Relaxed point defects in Cs4GeO4 (P-1)

Each is one defect in a periodic cell, named by the atoms that it adds and removes. Nearby atoms may have rearranged, and its site needn't be the most stable one. Unless it was free, the lattice is the bulk crystal's, which may come from another functional.

One O vacancy (Cs24Ge6O23, charge +2), relaxed in r2SCAN:
53
Lattice="0.8292 -6.4088 -9.4151 0.7063 6.5652 -9.4619 10.701 6.4355 -0.0748" pbc="T T T"
Ge 11.274 4.826 -16.422
O 9.691 4.313 -15.976
O 11.88 6.283 -15.726
Cs 5.914 1.446 -15.473
Cs 7.142 4.755 -14.514
Cs 9.429 1.889 -13.837
Cs 2.3 1.952 -13.738
O 4.672 0.488 -12.992
O 8.138 7.016 -12.989
Cs 3.613 5.256 -12.879
Cs 10.749 5.241 -12.796
O 10.266 9.017 -12.706
O 6.855 2.446 -12.521
Ge 5.466 1.567 -11.785
Ge 8.984 8.105 -11.828
O 4.264 2.697 -11.08
O 11.372 2.66 -11.051
O 7.855 9.225 -11
Cs 10.648 11.444 -10.925
Cs 3.625 -1.471 -10.759
Cs 7.135 5.062 -10.773
O 9.76 6.968 -10.659
O 6.158 0.447 -10.545
Cs 8.641 1.824 -10.026
Cs 5.068 8.247 -10.034
Cs 1.609 1.757 -9.945
Cs 3.522 4.819 -9.024
Cs 10.659 4.793 -8.979
Cs 7.03 -1.701 -8.935
O 2.532 -0.406 -8.306
O 6.018 6.065 -8.345
Cs 8.547 7.974 -8.25
Cs 1.801 -4.69 -8.153
Cs 5.056 1.604 -8.142
O 0.724 3.858 -7.984
O 4.439 -2.637 -7.919
O 7.927 3.826 -7.929
Ge 3.318 -1.488 -7.103
Ge 6.786 4.966 -7.135
O 2.041 -2.376 -6.207
O 5.496 4.082 -6.247
O 4.182 -0.391 -5.964
Cs 1.561 1.293 -5.972
Cs 8.544 1.439 -5.978
O 7.652 6.073 -6.006
Cs 10.034 4.673 -5.251
Cs 2.91 4.738 -5.138
Cs 5.034 1.842 -4.302
O 10.893 6.844 -3.572
Cs 6.465 5.137 -3.464
O 2.294 2.454 -3.227
Ge 1.024 1.531 -2.351
O 1.788 0.426 -1.148

One Cs vacancy (Cs23Ge6O24, charge -1), loosely relaxed in r2SCAN:
53
Lattice="0.8292 -6.4088 -9.4151 0.7063 6.5652 -9.4619 10.701 6.4355 -0.0748" pbc="T T T"
O 10.362 5.933 -17.713
Ge 11.223 4.94 -16.499
Cs 5.637 1.489 -15.54
O 10.061 3.964 -15.539
O 1.327 -0.288 -15.344
Cs 7.26 4.758 -14.717
Cs 2.173 2.002 -13.818
Cs 9.314 1.927 -13.393
O 8.172 6.928 -13.035
O 4.44 0.495 -12.941
O 6.374 2.687 -12.903
Cs 3.725 5.229 -12.911
Cs 10.805 5.279 -12.902
O 10.273 8.952 -12.672
Ge 5.313 1.669 -11.877
Ge 8.945 8.052 -11.855
O 7.763 9.207 -11.15
O 0.962 -3.626 -11.072
O 4.162 2.735 -10.995
Cs 3.588 -1.545 -10.771
Cs 10.623 11.552 -10.823
O 6.237 0.657 -10.721
Cs 7.323 4.611 -10.64
O 9.649 6.976 -10.592
Cs 5.14 8.232 -10.027
Cs 1.502 1.819 -9.937
Cs 7.168 -1.543 -9.154
Cs 10.673 4.718 -9.058
Cs 3.539 4.826 -8.945
O 2.536 -0.384 -8.371
O 6.134 6.094 -8.391
Cs 5.116 1.608 -8.252
Cs 1.296 -4.973 -8.234
Cs 8.553 8.095 -8.145
O 4.513 -2.556 -7.957
O 0.919 3.86 -7.794
O 8.129 4.037 -7.646
Ge 3.314 -1.477 -7.164
Ge 6.818 5.1 -7.054
O 2.029 -2.395 -6.306
O 5.481 4.166 -6.302
Cs 8.654 1.361 -6.208
O 4.156 -0.368 -6.019
Cs 1.456 1.338 -6.033
O 7.506 6.268 -5.857
Cs 9.943 4.694 -5.207
Cs 2.818 4.625 -5.145
Cs 5.161 1.828 -4.419
O 10.961 6.877 -3.576
Cs 6.286 5.189 -3.472
O 2.568 2.241 -3.225
Ge 1.169 1.507 -2.37
O 1.81 0.393 -1.102

One Ge vacancy (Cs24Ge5O24, charge -4), loosely relaxed in r2SCAN:
53
Lattice="0.8292 -6.4088 -9.4151 0.7063 6.5652 -9.4619 10.701 6.4355 -0.0748" pbc="T T T"
Cs 9.628 6.803 -15.936
O 9.054 3.99 -15.69
Cs 5.729 1.367 -15.379
O 1.586 0.131 -15.1
Cs 6.915 4.687 -14.342
Cs 9.467 2.027 -13.704
Cs 2.29 2.184 -13.691
Cs 10.841 5.37 -13.052
O 8.17 6.976 -12.987
O 4.475 0.491 -12.87
Cs 3.529 5.477 -12.913
O 6.808 2.22 -12.648
O 10.17 9.137 -12.509
Ge 5.375 1.593 -11.775
Ge 8.906 8.108 -11.8
O 11.6 2.95 -11.315
O 4.375 2.959 -11.194
O 7.581 9.09 -11.073
Cs 3.674 -1.6 -11
Cs 7.176 5.316 -10.686
O 9.645 7.02 -10.564
O 5.947 0.527 -10.457
Cs 10.954 11.367 -10.549
Cs 1.769 1.604 -10.139
Cs 8.514 2.072 -10.104
Cs 4.985 8.325 -9.823
O 9.371 -0.139 -9.199
Cs 10.75 4.804 -9.093
Cs 3.702 4.88 -9.095
Cs 7.115 -1.687 -8.939
O 2.66 -0.586 -8.543
O 6.136 6.292 -8.227
Cs 1.209 -5.004 -8.056
Cs 4.873 1.662 -8.042
Cs 8.657 8.231 -8.017
O 2.207 3.034 -7.918
O 8.125 4.195 -7.909
O 4.298 -2.873 -7.659
Ge 3.219 -1.554 -7.146
Ge 6.898 5.165 -7.048
O 1.758 -2.174 -6.308
Cs 1.347 1.119 -6.168
O 5.65 4.201 -6.216
O 4.029 -0.382 -6.037
O 7.682 6.235 -5.835
Cs 2.583 4.542 -5.476
Cs 9.819 4.467 -5.191
Cs 5.193 1.94 -4.396
O 10.928 6.816 -3.478
Cs 6.517 5.304 -3.286
O 2.538 2.185 -3.243
Ge 1.096 1.557 -2.36
O 1.748 0.57 -1.008

One interstitial O atom (Cs24Ge6O25, charge -2), relaxed in r2SCAN:
55
Lattice="0.8292 -6.4088 -9.4151 0.7063 6.5652 -9.4619 10.701 6.4355 -0.0748" pbc="T T T"
O 10.607 5.991 -17.835
Ge 11.352 4.938 -16.595
O 10.153 3.97 -15.675
Cs 5.783 1.551 -15.466
O 1.492 -0.383 -15.378
Cs 7.233 4.94 -14.826
Cs 2.255 1.928 -13.759
Cs 9.374 1.964 -13.61
O 4.569 0.461 -13.037
Cs 10.881 5.208 -12.964
O 8.307 6.887 -13.001
Cs 3.562 5.217 -12.848
O 6.719 2.429 -12.573
O 10.382 8.962 -12.554
Ge 5.345 1.559 -11.831
Ge 9.034 8.03 -11.824
O 4.145 2.716 -11.17
O 7.796 9.132 -11.154
O 11.444 2.653 -11.089
Cs 10.691 11.504 -10.872
Cs 7.201 5.046 -10.839
Cs 3.551 -1.465 -10.723
O 5.969 0.414 -10.6
O 9.719 6.928 -10.57
Cs 5.103 8.342 -10.113
Cs 1.512 1.801 -9.957
Cs 8.311 1.69 -9.533
Cs 10.638 4.656 -9.099
Cs 3.601 4.848 -8.988
Cs 7.099 -1.588 -8.856
O 6.073 6.29 -8.395
O 2.343 -0.469 -8.313
Cs 1.567 -4.965 -8.153
Cs 8.62 8.111 -8.198
Cs 4.74 1.498 -8.143
O 4.233 -2.697 -7.901
O 1.016 3.819 -7.892
O 8.055 4.19 -7.91
Ge 3.072 -1.584 -7.097
O 6.832 0.447 -7.111
Ge 6.806 5.21 -7.148
O 1.747 -2.522 -6.321
O 5.494 4.311 -6.333
Cs 8.969 1.34 -6.055
Cs 1.378 1.368 -6.022
O 3.807 -0.528 -5.856
O 7.577 6.304 -5.936
Cs 9.902 4.721 -5.217
Cs 2.923 4.583 -5.137
Cs 5.385 1.728 -4.678
O 10.946 6.845 -3.588
Cs 6.366 5.178 -3.445
O 2.385 2.425 -3.214
Ge 1.091 1.516 -2.37
O 1.858 0.416 -1.165

One interstitial Ge atom (Cs24Ge7O24, charge +2), loosely relaxed in r2SCAN:
55
Lattice="0.8292 -6.4088 -9.4151 0.7063 6.5652 -9.4619 10.701 6.4355 -0.0748" pbc="T T T"
O 10.653 5.736 -18.157
Ge 11.273 4.904 -16.755
O 9.785 4.45 -15.733
O 11.6 6.226 -15.491
Cs 5.606 1.508 -15.444
Ge 9.67 6.384 -15.364
Cs 6.924 4.675 -14.538
Cs 2.07 1.831 -13.73
Cs 9.342 1.941 -13.739
O 9.212 6.456 -13.557
O 4.494 0.523 -12.836
Cs 3.573 4.984 -12.798
O 10.209 9.064 -12.661
O 6.628 2.498 -12.627
Cs 11.349 4.765 -12.632
Ge 9.244 7.682 -12.121
Ge 5.358 1.634 -11.706
O 7.569 8.093 -11.725
Cs 10.905 11.481 -11.128
O 11.338 2.422 -10.856
O 4.219 2.738 -10.882
Cs 7.189 5.011 -10.781
O 9.989 6.727 -10.827
Cs 3.736 -1.342 -10.594
O 6.145 0.541 -10.501
Cs 5.058 8.394 -9.895
Cs 1.595 1.775 -9.848
Cs 8.671 1.707 -9.673
Cs 10.729 4.684 -8.993
Cs 3.623 4.869 -8.976
Cs 7.161 -1.569 -8.875
Cs 8.604 7.95 -8.458
O 6.065 6.386 -8.398
Cs 1.59 -4.976 -8.169
O 2.471 -0.435 -8.201
Cs 4.993 1.56 -8.044
O 7.891 4.124 -7.982
O 4.599 -2.46 -7.765
O 1.036 3.755 -7.525
Ge 6.756 5.268 -7.194
Ge 3.276 -1.513 -7.008
O 5.409 4.408 -6.353
O 2.087 -2.602 -6.226
Cs 1.485 1.366 -5.981
O 7.661 6.237 -5.983
O 3.969 -0.38 -5.786
Cs 7.564 2.663 -5.465
Cs 10.22 4.861 -5.343
Cs 2.853 4.784 -5.168
Cs 4.584 1.65 -4.017
O 10.974 6.927 -3.618
Cs 6.292 5.408 -3.45
O 2.138 2.727 -3.131
Ge 1.066 1.537 -2.317
O 2.025 0.444 -1.263

Ge in place of one Cs atom (Cs23Ge7O24, charge +3), relaxed in r2SCAN:
54
Lattice="0.8292 -6.4088 -9.4151 0.7063 6.5652 -9.4619 10.701 6.4355 -0.0748" pbc="T T T"
O 10.484 6.158 -17.996
Ge 11.219 5.122 -16.716
O 9.871 4.258 -15.894
O 1.295 -0.182 -15.479
Cs 7.023 4.643 -14.722
Ge 6.195 0.645 -14.364
Cs 2.296 1.964 -13.933
Cs 9.637 2.027 -13.921
O 6.567 2.091 -13.363
O 4.954 0.138 -13.157
O 8.24 6.77 -13.126
Cs 10.949 5.199 -13.015
Cs 3.575 5.308 -13.021
O 9.95 9.164 -12.794
Ge 5.496 1.461 -11.907
Ge 8.972 7.918 -11.949
O 4.275 2.593 -11.464
O 11.583 2.722 -11.101
O 7.637 8.644 -10.979
Cs 7.275 5.252 -10.859
Cs 10.983 11.488 -10.852
Cs 3.554 -1.81 -10.821
O 9.948 6.906 -10.835
O 6.453 0.645 -10.723
Cs 9.08 1.683 -10.113
Cs 1.654 1.757 -10.087
Cs 5.198 8.175 -9.414
Cs 3.498 4.851 -9.054
Cs 10.736 4.818 -9.034
Cs 7.145 -1.58 -8.687
O 2.502 -0.343 -8.469
Cs 8.996 8.263 -8.39
Cs 4.954 1.446 -8.233
Cs 1.808 -4.825 -8.12
O 4.355 -2.535 -7.984
O 7.489 5.739 -8.03
O 0.9 3.968 -7.94
Ge 3.198 -1.428 -7.201
Ge 6.325 5.39 -6.819
O 5.536 3.866 -6.659
O 4.931 6.754 -6.652
O 1.824 -2.222 -6.348
O 4.063 -0.333 -6.057
Cs 8.649 1.215 -6.068
Cs 1.443 1.269 -6.102
Cs 2.711 4.536 -5.418
Cs 9.874 4.748 -5.221
O 6.875 6.077 -5.159
Cs 5.042 1.763 -4.302
O 2.322 2.39 -3.455
O 10.899 6.824 -3.543
Cs 6.857 4.565 -2.761
Ge 1.15 1.525 -2.424
O 2.019 0.492 -1.226

Ge in place of one Cs atom (Cs23Ge7O24, charge +1), loosely relaxed in r2SCAN:
54
Lattice="0.8292 -6.4088 -9.4151 0.7063 6.5652 -9.4619 10.701 6.4355 -0.0748" pbc="T T T"
O 10.55 6.233 -17.76
Ge 11.29 5.204 -16.481
O 9.945 4.445 -15.571
Cs 5.69 1.385 -15.518
O 1.4 -0.093 -15.26
Cs 7.094 4.723 -14.699
Cs 9.446 1.94 -14.238
Cs 2.228 1.991 -13.47
O 4.529 0.443 -12.976
Cs 3.632 5.398 -12.897
O 6.804 2.22 -12.843
Cs 10.757 5.272 -12.846
O 7.993 6.784 -12.732
O 10.287 8.448 -12.096
Ge 5.452 1.518 -11.871
Ge 8.655 7.974 -11.581
O 7.553 9.329 -11.316
O 4.405 2.78 -11.13
O 11.532 2.819 -11.045
Cs 7.02 4.603 -11.024
Cs 3.56 -1.398 -10.722
Cs 10.767 11.481 -10.722
O 6.157 0.436 -10.617
Cs 8.856 1.574 -10.152
Cs 4.906 8.38 -10.079
O 8.838 7.02 -9.953
Cs 1.176 1.774 -9.589
Cs 3.556 4.826 -9.04
Cs 7.376 -1.897 -8.853
Cs 10.601 4.744 -8.933
O 6.342 6.116 -8.624
Ge 7.802 7.396 -8.432
O 2.442 -0.386 -8.294
Cs 5.075 1.48 -8.267
O 7.748 3.454 -8.124
Cs 1.609 -4.797 -8.026
O 4.312 -2.64 -7.783
O 0.972 4.058 -7.697
Ge 7.032 4.888 -7.428
Ge 3.197 -1.443 -7.05
O 8.407 6.116 -7.123
O 5.861 4.621 -6.159
O 1.867 -2.229 -6.115
O 4.094 -0.315 -5.962
Cs 8.689 1.215 -5.934
Cs 1.444 1.371 -5.95
Cs 2.829 4.706 -5.154
Cs 10.012 4.704 -5.093
Cs 5.146 1.896 -4.384
O 10.773 6.921 -3.514
Cs 6.513 5.291 -3.364
O 2.422 2.268 -3.195
Ge 1.025 1.541 -2.318
O 1.696 0.387 -1.096
